Relaxed surfaces of O3KTa (Pm-3m)

Miller indices refer to the conventional cell with roughly a = 4.0 Å. A slab's termination, or an adsorbate's site, needn't be the most stable one. Unless it was free, the lattice is the bulk crystal's, which may come from another functional.

A (211) slab (7 K, 21 O and 7 Ta atoms), relaxed in r2SCAN:
35
Lattice="5.6432 0 0 0 6.9114 0 0 0 26.9633" pbc="T T F"
O 5.561 6.358 7.257
K 5.562 2.042 7.914
O 2.741 2.108 8.706
Ta 5.563 5.601 8.857
O 1.402 4.542 9.244
O 4.083 4.54 9.246
O 5.563 0.076 10.124
Ta 2.741 3.247 10.091
K 2.741 6.843 10.225
O 1.308 2.314 11.06
O 4.173 2.313 11.061
Ta 5.562 1.178 11.878
O 2.741 4.64 11.878
K 5.562 4.573 11.916
O 1.31 0.006 12.629
O 4.173 0.006 12.629
K 2.741 2.304 13.482
O 5.563 2.304 13.482
Ta 2.741 5.76 13.482
O 1.31 4.602 14.335
O 4.173 4.602 14.335
K 5.562 0.035 15.048
Ta 5.562 3.43 15.085
O 2.741 6.879 15.086
O 1.308 2.294 15.903
O 4.173 2.295 15.902
K 2.741 4.676 16.739
O 5.563 4.532 16.839
Ta 2.741 1.361 16.872
O 1.402 0.066 17.719
O 4.083 0.067 17.718
Ta 5.563 5.918 18.106
O 2.741 2.5 18.257
K 5.562 2.565 19.049
O 5.561 5.161 19.707

A (100) slab (8 K, 24 O and 8 Ta atoms), relaxed in r2SCAN:
40
Lattice="5.6432 0 0 0 5.6432 0 0 0 31.5213" pbc="T T F"
K 0 0 7.532
O 2.822 0 7.595
Ta 2.822 0 9.369
O 1.363 1.426 9.564
O 4.281 1.426 9.564
O 1.363 4.217 9.564
O 4.281 4.217 9.564
Ta 0 2.822 9.895
K 0 0 11.68
O 2.822 0 11.71
O 0 2.822 11.718
K 2.822 2.822 11.655
Ta 2.822 0 13.575
O 1.407 1.415 13.727
O 4.236 1.415 13.727
O 1.407 4.228 13.727
O 4.236 4.228 13.727
Ta 0 2.822 13.893
K 0 0 15.761
O 2.822 0 15.759
O 0 2.822 15.762
K 2.822 2.822 15.76
Ta 2.822 0 17.628
O 1.414 1.407 17.794
O 4.229 1.407 17.794
O 1.414 4.236 17.794
O 4.229 4.236 17.794
Ta 0 2.822 17.946
O 2.822 0 19.803
O 0 2.822 19.812
K 2.822 2.822 19.842
K 0 0 19.866
Ta 2.822 0 21.626
O 1.459 1.395 21.958
O 4.184 1.395 21.958
O 1.459 4.248 21.958
O 4.184 4.248 21.958
Ta 0 2.822 22.152
O 0 2.822 23.926
K 2.822 2.822 23.99

A (310) slab (18 K, 54 O and 18 Ta atoms), relaxed in r2SCAN:
90
Lattice="7.9806 0 0 0 12.6185 0 0 0 26.9166" pbc="T T F"
O 5.985 3.834 7.31
O 1.995 10.363 7.779
O 0.149 2.355 8.11
O 3.841 2.355 8.11
K 0.042 8.591 8.139
K 3.949 8.591 8.139
Ta 5.985 2.403 8.35
Ta 1.995 2.158 8.605
O 5.985 0.379 8.679
O 1.995 6.882 9.026
O 5.985 6.957 8.973
O 1.995 0.446 9.156
K 4.08 5.035 9.315
K 7.891 5.035 9.315
Ta 1.995 11.042 9.424
O 4.025 11.201 9.554
O 7.946 11.201 9.554
Ta 5.985 11.382 9.776
O 5.985 3.063 10.071
O 5.985 9.433 10.086
O 1.995 3.106 10.156
O 1.995 9.37 10.365
Ta 5.985 7.5 10.7
Ta 1.995 7.415 10.766
O 3.995 7.529 10.915
O 7.976 7.529 10.915
K 4.013 1.193 10.973
K 7.958 1.193 10.973
O 5.985 5.627 11.439
O 1.995 5.607 11.547
O 5.985 11.995 11.499
O 1.995 11.895 11.595
O 0.003 3.729 12.083
O 3.988 3.729 12.083
K 0.017 10.025 12.147
K 3.974 10.025 12.147
Ta 5.985 3.834 12.232
Ta 1.995 3.786 12.302
O 5.985 1.879 12.743
O 1.995 1.853 12.779
O 1.995 8.176 12.941
O 5.985 8.258 12.85
Ta 1.995 12.531 13.317
O 0 0 13.458
O 3.99 0 13.458
K 0 6.309 13.458
K 3.99 6.309 13.458
Ta 5.985 0.088 13.6
O 5.985 4.442 13.975
O 1.995 4.36 14.066
O 5.985 10.765 14.138
O 1.995 10.74 14.174
Ta 5.985 8.833 14.614
Ta 1.995 8.785 14.684
K 4.007 2.594 14.77
K 7.964 2.594 14.77
O 3.993 8.889 14.834
O 7.978 8.889 14.834
O 5.985 0.723 15.322
O 1.995 0.624 15.418
O 5.985 7.012 15.37
O 1.995 6.991 15.478
K 0.023 11.425 15.944
K 3.968 11.425 15.944
O 0.005 5.089 16.001
O 3.986 5.089 16.001
Ta 1.995 5.119 16.217
Ta 5.985 5.204 16.151
O 5.985 3.249 16.551
O 1.995 3.186 16.831
O 5.985 9.512 16.761
O 1.995 9.556 16.845
Ta 1.995 1.236 17.14
O 0.035 1.417 17.362
O 3.956 1.417 17.362
Ta 5.985 1.577 17.493
K 0.09 7.584 17.601
K 3.901 7.584 17.601
O 5.985 12.173 17.761
O 1.995 5.662 17.944
O 5.985 5.736 17.891
O 1.995 12.239 18.238
Ta 5.985 10.461 18.312
Ta 1.995 10.215 18.567
K 4.032 4.027 18.778
K 7.939 4.027 18.778
O 4.139 10.263 18.806
O 7.832 10.263 18.806
O 5.985 2.255 19.138
O 1.995 8.784 19.606

A (210) slab (12 K, 36 O and 12 Ta atoms), relaxed in r2SCAN:
60
Lattice="7.9806 0 0 0 8.9226 0 0 0 26.2672" pbc="T T F"
O 7.026 2.545 7.544
O 1.476 3.582 7.584
K 7.936 8.775 7.589
K 3.942 5.789 7.964
O 4.129 2.892 8.24
O 1.912 7.128 8.613
O 6.101 7.033 8.66
Ta 2.325 2.662 8.823
Ta 5.877 2.481 8.88
K 0.098 5.272 9.2
O 1.859 0.886 9.273
O 6.005 0.789 9.575
Ta 2.019 7.888 10.244
O 6.242 3.607 10.312
Ta 6.002 7.784 10.306
O 2.075 3.565 10.404
O 4.005 8.02 10.389
O 0.024 8.027 10.454
O 2.028 6.247 11.3
K 0.073 1.71 11.386
O 6.037 6.198 11.375
K 4.055 1.684 11.482
O 2.06 0.088 12.243
O 0.084 4.428 12.21
O 4.068 4.398 12.188
Ta 6.04 4.468 12.33
Ta 2.059 4.552 12.309
O 6.042 8.888 12.296
O 6.059 2.639 13.088
K 0.048 7.143 13.134
K 4.038 7.134 13.133
O 2.069 2.715 13.179
Ta 2.05 0.885 13.937
Ta 6.049 0.801 13.958
O 6.051 5.266 14.024
O 2.052 5.388 13.971
O 4.075 0.926 14.057
O 0.078 0.955 14.079
K 0.065 3.67 14.785
K 4.063 3.644 14.881
O 2.046 8.078 14.892
O 6.018 8.029 14.967
O 4.014 6.249 15.814
O 6.065 1.788 15.863
O 0.015 6.256 15.878
O 2.252 1.747 15.955
Ta 6.009 6.388 16.023
Ta 2.012 6.492 15.962
O 2.015 4.564 16.692
O 5.849 4.467 16.994
K 4.088 0.082 17.067
Ta 6.315 2.691 17.445
Ta 1.887 2.872 17.387
O 2.11 7.244 17.607
O 5.902 7.148 17.654
O 0.139 2.462 18.027
K 7.932 8.488 18.303
O 5.466 1.772 18.683
O 3.035 2.808 18.723
K 3.945 5.501 18.678
